Relaxed crystal structures

NaSbS2 (Fdd2), relaxed in r2SCAN+rVV10:
{"group": "Fdd2", "cell": {"a": 8.099, "b": 11.402, "c": 7.999}, "sites": [["Na", "8a", 0, 0, 0], ["Sb", "8a", 0, 0, 0.4824], ["S", "16b", 0.023, 0.2427, 0.5241]]}

KSbS2 (Cc), relaxed in r2SCAN+rVV10:
{"group": "Cc", "cell": {"a": 7.972, "b": 9.349, "c": 6.601, "beta": 115.15}, "sites": [["K", "4a", 0.922, 0.6254, 0.966], ["Sb", "4a", 0.9235, 0.1209, 0.0106], ["S", "4a", 0.0976, 0.923, 0.9335], ["S", "4a", 0.108, 0.3191, 0.0028]]}

AgSbS2 (Fdd2), relaxed in r2SCAN+rVV10:
{"group": "Fdd2", "cell": {"a": 7.837, "b": 11.074, "c": 7.962}, "sites": [["Ag", "8a", 0, 0, 0], ["Sb", "8a", 0, 0, 0.479], ["S", "16b", 0.0205, 0.2506, 0.9447]]}

KNaSb2S4 (P1), relaxed in r2SCAN+rVV10:
{"group": "P1", "cell": {"a": 5.899, "b": 5.989, "c": 6.869, "alpha": 109.41, "beta": 111.27, "gamma": 95.31}, "sites": [["K", "1a", 0.365, 0.615, 0.96], ["Na", "1a", 0.6042, 0.3542, 0.4711], ["Sb", "1a", 0.8458, 0.1135, -0.0425], ["Sb", "1a", 0.1127, 0.8897, 0.4827], ["S", "1a", 0.2519, 0.0863, 0.9186], ["S", "1a", 0.09, 0.2735, 0.4249], ["S", "1a", 0.8519, 0.5123, 0.9569], ["S", "1a", 0.53, 0.8688, 0.4904]]}
